Relaxed surfaces of SrRh2Si2 (I4/mmm)

Miller indices refer to the conventional cell with roughly a = 4.1 Å, c = 10.6 Å. A slab's termination, or an adsorbate's site, needn't be the most stable one. Unless it was free, the lattice is the bulk crystal's, which may come from another functional.

A (001) slab (8 Rh, 8 Si and 4 Sr atoms), relaxed in RPBE:
20
Lattice="5.8949 0 0 0 5.8949 0 0 0 26.1243" pbc="T T F"
Sr 0 0 7.887
Si 2.947 0 9.213
Si 0 2.947 9.213
Rh 1.484 1.484 10.409
Rh 4.411 1.484 10.409
Rh 1.484 4.411 10.409
Rh 4.411 4.411 10.409
Si 0 0 11.595
Si 2.947 2.947 11.631
Sr 2.947 0 13.062
Sr 0 2.947 13.062
Si 0 0 14.493
Si 2.947 2.947 14.529
Rh 1.464 1.464 15.715
Rh 4.431 1.464 15.715
Rh 1.464 4.431 15.715
Rh 4.431 4.431 15.715
Si 2.947 0 16.912
Si 0 2.947 16.912
Sr 2.947 2.947 18.238

A (001) slab with CO added as an adsorbate (1 C, 1 O, 8 Rh, 8 Si and 4 Sr atoms), relaxed in RPBE with the first 13 atoms held:
22
Lattice="5.8949 0 0 0 5.8949 0 0 0 26.1243" pbc="T T F"
Sr 0 0 6.637
Si 2.947 0 7.963
Si 0 2.947 7.963
Rh 1.484 1.484 9.159
Rh 4.411 1.484 9.159
Rh 1.484 4.411 9.159
Rh 4.411 4.411 9.159
Si 0 0 10.345
Si 2.947 2.947 10.381
Sr 2.947 0 11.812
Sr 0 2.947 11.812
Si 0 0 13.243
Si 2.947 2.947 13.279
Rh 1.468 1.469 14.466
Rh 4.427 1.469 14.466
Rh 1.469 4.424 14.464
Rh 4.426 4.424 14.464
Si 0 2.954 15.635
Si 2.947 5.891 15.637
Sr 2.947 2.956 17.188
C 2.946 5.662 17.765
O 2.945 0.724 18.528

A (112) slab (12 Rh, 12 Si and 6 Sr atoms), relaxed in r2SCAN:
30
Lattice="5.8216 0 0 0 6.0504 0 0 0 29.5558" pbc="T T F"
Si 0 3.452 7.858
Sr 2.911 4.844 8.075
Rh 1.426 1.795 8.548
Rh 4.396 1.795 8.548
Si 0 6.016 9.033
Si 2.911 2.062 10.283
Rh 1.463 0.221 10.926
Rh 4.358 0.221 10.926
Sr 0 3.269 10.976
Si 2.911 4.526 11.616
Si 0 0.527 12.761
Sr 2.911 1.837 13.506
Rh 1.462 4.854 13.493
Rh 4.36 4.854 13.493
Si 0 3.127 14.21
Si 2.911 5.221 15.346
Sr 0 0.461 16.05
Rh 1.449 3.494 16.062
Rh 4.373 3.494 16.062
Si 2.911 1.771 16.794
Si 0 3.823 17.939
Rh 1.447 2.077 18.63
Rh 4.374 2.077 18.63
Sr 2.911 5.079 18.58
Si 0 0.236 19.272
Si 2.911 2.332 20.522
Rh 1.485 0.503 21.008
Rh 4.337 0.503 21.008
Sr 0 3.505 21.481
Si 2.911 4.896 21.698

A (100) slab (12 Rh, 12 Si and 6 Sr atoms), relaxed in r2SCAN:
30
Lattice="4.1165 0 0 0 10.6083 0 0 0 25.6913" pbc="T T F"
Sr 0 0 7.385
Si 0 3.469 7.569
Si 0 7.139 7.569
Rh 2.058 2.522 7.864
Rh 2.058 8.086 7.864
Sr 2.058 5.304 9.484
Si 2.058 1.287 9.825
Rh 0 2.485 9.786
Rh 0 8.123 9.786
Si 2.058 9.321 9.825
Si 0 3.777 11.748
Si 0 6.832 11.748
Rh 2.058 2.61 11.816
Rh 2.058 7.998 11.816
Sr 0 0 11.958
Sr 2.058 5.304 13.734
Si 2.058 1.528 13.943
Rh 0 2.694 13.875
Rh 0 7.915 13.875
Si 2.058 9.081 13.943
Rh 2.058 2.819 15.906
Si 0 4.017 15.866
Si 0 6.591 15.866
Rh 2.058 7.789 15.906
Sr 0 0 16.207
Rh 0 2.782 17.828
Rh 0 7.826 17.828
Si 2.058 1.835 18.122
Si 2.058 8.774 18.122
Sr 2.058 5.304 18.306

A (215) slab (16 Rh, 16 Si and 8 Sr atoms), relaxed in r2SCAN:
40
Lattice="8.3963 0 0 -3.3507 7.6988 0 0 0 25.8286" pbc="T T F"
Sr 2.418 5.144 7.891
Rh 0.103 7.655 7.995
Si 5.607 0.66 8.062
Si 2.205 1.864 8.389
Rh 4.397 2.582 8.625
Sr -0.856 2.812 9.25
Rh 5.353 5.344 9.298
Si -0.785 5.98 9.272
Si 4.006 7.272 9.668
Rh 1.241 0.268 9.813
Rh 2.225 2.977 10.492
Si 4.544 3.667 10.659
Sr 4.367 0.423 10.903
Si 0.929 4.904 11.066
Rh 3.197 5.603 11.18
Rh 7.54 0.553 11.857
Si 1.385 1.292 11.921
Sr -1.998 5.739 12.232
Si 6.288 2.495 12.466
Rh 0.153 3.208 12.551
Rh 1.18 5.823 13.278
Si 3.441 6.536 13.363
Sr 3.331 3.292 13.597
Si 3.298 0.041 13.908
Rh 5.54 0.78 13.972
Rh 6.532 3.429 14.649
Si 0.403 4.128 14.763
Sr 0.316 0.91 14.925
Si 5.185 5.365 15.17
Rh -0.893 6.054 15.337
Rh 3.442 1.065 16.016
Si 5.723 1.76 16.161
Rh 4.376 3.688 16.53
Si 2.117 3.052 16.557
Sr 2.189 6.22 16.579
Rh 5.332 6.449 17.203
Si -0.873 7.168 17.44
Si 7.473 0.673 17.767
Rh 1.229 1.377 17.833
Sr -1.085 3.887 17.937

A (102) slab (14 Rh, 14 Si and 7 Sr atoms), relaxed in r2SCAN:
35
Lattice="4.1165 0 0 0 13.4283 0 0 0 26.6282" pbc="T T F"
Si 0 5.728 7.836
Sr 2.058 3.185 8.314
Rh 2.058 6.276 8.631
Rh 2.058 13.381 8.758
Si 0 0.831 9.299
Si 2.058 11.154 9.359
Sr 0 8.524 9.648
Rh 0 11.94 10.111
Rh 0 5.097 10.183
Si 2.058 6.032 10.915
Si 0 2.855 11.019
Rh 2.058 10.485 11.631
Sr 2.058 0.457 11.772
Rh 2.058 3.8 11.771
Si 0 11.386 12.394
Si 2.058 8.223 12.475
Rh 0 9.164 13.211
Sr 0 5.857 13.314
Rh 0 2.549 13.418
Si 0 0.328 14.234
Si 2.058 3.49 14.153
Rh 2.058 7.913 14.857
Sr 2.058 11.256 14.857
Rh 2.058 1.228 14.997
Si 0 8.858 15.61
Si 2.058 5.682 15.713
Rh 0 6.616 16.445
Rh 0 13.201 16.517
Sr 0 3.19 16.981
Si 2.058 0.559 17.269
Si 0 10.882 17.33
Rh 2.058 11.76 17.87
Rh 2.058 5.438 17.997
Sr 2.058 8.529 18.314
Si 0 5.985 18.792

A (305) slab (36 Rh, 36 Si and 18 Sr atoms), relaxed in r2SCAN:
90
Lattice="8.2331 0 0 -2.0583 18.9504 0 0 0 25.7698" pbc="T T F"
Sr -0.001 0.484 7.821
Si 0.002 8.2 7.98
Si 4.116 8.195 7.98
Rh 2.058 16.093 8.297
Rh 6.175 16.149 8.313
Sr 2.055 5.676 8.737
Sr 6.177 5.676 8.737
Rh 2.06 8.863 8.7
Rh 6.174 8.861 8.698
Si 0.017 17.044 8.827
Si 4.1 17.043 8.828
Si 2.059 13.925 9.005
Si 6.175 13.921 8.995
Rh 2.056 2.334 9.465
Rh 6.176 2.332 9.463
Sr -0.002 11.255 9.489
Sr 4.118 11.25 9.49
Si -0.001 3.261 9.718
Rh -0.01 14.746 9.719
Rh 4.126 14.746 9.72
Si 4.117 3.289 9.795
Si 2.085 0.18 10.396
Si 6.147 0.179 10.396
Rh -0.002 7.863 10.358
Rh 4.119 7.85 10.36
Rh 0 1.149 11.049
Si 2.062 8.876 11.007
Si 6.172 8.88 11.004
Rh 4.117 1.182 11.058
Rh 2.058 13.377 11.312
Rh 6.175 13.384 11.312
Sr 2.058 16.793 11.282
Sr 6.175 16.795 11.288
Si 0.001 5.72 11.375
Si 4.115 5.692 11.372
Rh 2.062 6.7 12.018
Rh 6.171 6.699 12.019
Si 0.001 14.327 12.022
Si 4.116 14.327 12.022
Sr 2.049 3.366 12.31
Sr 6.184 3.369 12.312
Si 2.058 11.17 12.317
Si 6.174 11.174 12.307
Rh 2.054 0.076 12.803
Rh 6.18 0.077 12.803
Rh -0.005 12.167 12.966
Rh 4.121 12.168 12.967
Si 0.001 1.07 13.463
Si 4.117 1.074 13.453
Sr -0.009 8.875 13.458
Sr 4.126 8.878 13.46
Si 0.001 16.867 13.748
Si 4.116 16.867 13.748
Rh 0.004 5.544 13.751
Rh 4.113 5.544 13.752
Si 6.174 6.523 14.395
Si 2.059 6.552 14.398
Sr 2.058 14.401 14.488
Sr 6.175 14.399 14.481
Rh 2.058 17.817 14.458
Rh 6.175 17.81 14.458
Rh 2.058 11.062 14.712
Rh 6.175 11.095 14.721
Si 0.003 3.364 14.765
Si 4.113 3.368 14.763
Rh 2.056 4.394 15.41
Rh 6.177 4.381 15.412
Si 0.027 12.065 15.373
Si 4.089 12.063 15.374
Si 2.058 8.955 15.975
Si 6.176 8.983 16.052
Rh -0.01 16.449 16.05
Rh 4.126 16.448 16.05
Sr 2.056 0.993 16.28
Sr 6.177 0.989 16.281
Rh -0.002 9.912 16.306
Rh 4.118 9.91 16.305
Si 2.058 17.27 16.765
Si 6.175 17.273 16.775
Si 0.017 14.151 16.941
Si 4.1 14.151 16.943
Sr -0.003 6.568 17.033
Sr 4.119 6.568 17.032
Rh 0.001 3.383 17.072
Rh 4.115 3.381 17.07
Rh 6.175 15.045 17.457
Rh 2.058 15.101 17.473
Si 2.059 4.049 17.79
Si 6.173 4.043 17.79
Sr 6.176 11.76 17.949

A (305) slab (18 Rh, 18 Si and 9 Sr atoms), relaxed in r2SCAN:
45
Lattice="4.1165 0 0 -2.0583 18.9504 0 0 0 26.4976" pbc="T T F"
Si 0 6.083 7.808
Sr 2.058 3.553 8.521
Rh 2.058 6.689 8.539
Si 2.059 11.684 8.88
Rh 2.058 0.338 9.241
Sr 0 9.044 9.389
Rh 0.001 12.222 9.613
Si 0 1.266 9.665
Si -0.001 17.163 10.14
Rh 0 5.659 10.185
Sr 2.058 14.589 10.594
Si 2.058 6.658 10.84
Rh 2.058 18.035 10.791
Si 0 3.494 11.205
Rh 2.058 11.173 11.246
Rh 2.058 4.498 11.859
Si 0 12.179 11.916
Sr 2.058 1.167 12.163
Si 2.058 8.996 12.244
Rh 0 16.778 12.467
Rh 0 9.989 12.897
Sr 0 6.672 13.249
Si 2.059 17.764 13.164
Si 0 14.531 13.334
Rh 0 3.356 13.6
Rh 2.058 15.516 14.031
Si 2.059 4.348 14.253
Sr 2.059 12.177 14.335
Si 0 1.166 14.582
Rh 2.059 8.847 14.639
Rh 2.058 2.172 15.251
Si 0 9.85 15.292
Si 2.058 6.686 15.658
Rh 0 14.26 15.707
Sr 0 17.706 15.903
Rh 0 7.685 16.312
Si 2.059 15.132 16.358
Si 0 12.079 16.833
Rh -0.001 1.122 16.885
Sr 0 4.3 17.109
Rh 2.059 13.006 17.257
Si 2.057 1.66 17.617
Rh 2.058 6.655 17.958
Sr 2.058 9.791 17.976
Si 0 7.262 18.69

A (116) slab (14 Rh, 14 Si and 7 Sr atoms), relaxed in r2SCAN:
35
Lattice="5.8216 0 0 0 10.2171 0 0 0 25.0078" pbc="T T F"
Si 0 3.766 7.89
Sr 0 0.457 7.954
Rh 1.455 5.526 8.236
Rh 4.367 5.526 8.236
Si 0 7.338 8.419
Si 2.911 1.105 9.29
Sr 2.911 8.113 9.4
Rh 1.464 2.954 9.552
Rh 4.358 2.954 9.552
Si 2.911 4.843 9.89
Si 0 8.722 10.687
Rh 1.44 0.4 11.007
Rh 4.382 0.4 11.007
Sr 0 5.524 11.013
Si 0 2.267 11.289
Si 2.911 6.267 12.232
Sr 2.911 3.019 12.504
Rh 1.456 8.128 12.504
Rh 4.365 8.128 12.504
Si 2.911 9.988 12.776
Si 0 3.772 13.719
Sr 0 0.515 13.995
Rh 1.44 5.639 14
Rh 4.382 5.639 14
Si 0 7.534 14.32
Si 2.911 1.196 15.118
Rh 1.464 3.085 15.456
Rh 4.358 3.085 15.456
Sr 2.911 8.143 15.608
Si 2.911 4.934 15.718
Si 0 8.918 16.589
Rh 1.455 0.513 16.772
Rh 4.367 0.513 16.772
Si 0 2.272 17.118
Sr 0 5.582 17.054

A (101) slab (8 Rh, 8 Si and 4 Sr atoms), relaxed in r2SCAN:
20
Lattice="4.1165 0 0 -2.0583 5.6895 0 0 0 29.7006" pbc="T T F"
Si 2.058 1.079 7.704
Rh 0 1.753 8.31
Sr 2.058 4.274 8.75
Rh 2.058 1.059 10.119
Si 0 2.179 10.575
Si 0 4.787 11.5
Rh 0 0.223 11.955
Sr 2.058 2.724 12.959
Rh 0 5.172 13.878
Si 0 0.576 14.293
Si 0 3.356 15.407
Rh 2.058 4.45 15.822
Sr 2.058 1.209 16.742
Rh 0 3.71 17.746
Si 2.058 4.836 18.201
Si 0 1.754 19.125
Rh 2.058 2.874 19.582
Sr 0 5.349 20.95
Rh 0 2.18 21.391
Si 2.058 2.854 21.997
